Relaxed structures from a DFT study of the gas-phase ligand exchange TaBr5 + AlH3 → TaHBr4 + AlH2Br

They can include metastable forms and fragments. Learned potentials proposed many of the starting structures.

A free molecule (4 Br, 1 H and 1 Ta atoms, singlet), relaxed in ωB97X-D3(BJ):
6
pbc="F F F"
Ta 0.045 -0.042 0.01
Br 2.234 0.159 -0.971
Br -1.07 -0.911 -1.976
Br 0.408 1.56 1.811
Br -0.461 -1.919 1.43
H -1.155 1.154 -0.304

The products' complex (1 Al, 5 Br, 3 H and 1 Ta atoms, singlet), relaxed in ωB97X-D3(BJ):
10
pbc="F F F"
Ta 0.444 1.175 0.099
Br 2.118 1.248 1.805
Br -1.576 1.898 1.258
Br -1.084 0.105 -1.794
Br 1.229 2.791 -1.516
Br -2.411 -2.384 0.695
Al -0.495 -1.606 -0.217
H 1.308 -0.21 -0.534
H -0.129 -0.407 0.917
H 0.596 -2.61 -0.712

An intermediate (1 Al, 5 Br, 3 H and 1 Ta atoms, singlet), relaxed in ωB97X-D3(BJ):
10
pbc="F F F"
Ta 0.753 -0.776 0.535
Br -0.936 -1.044 -1.542
Br 1.364 -3.094 0.231
Br 2.268 0.217 -1.113
Br -1.245 -1.113 1.911
Br 2.059 0.002 2.396
Al -1.177 1.237 -0.827
H -0.021 0.935 0.387
H -2.56 1.434 -0.104
H -0.504 2.201 -1.873
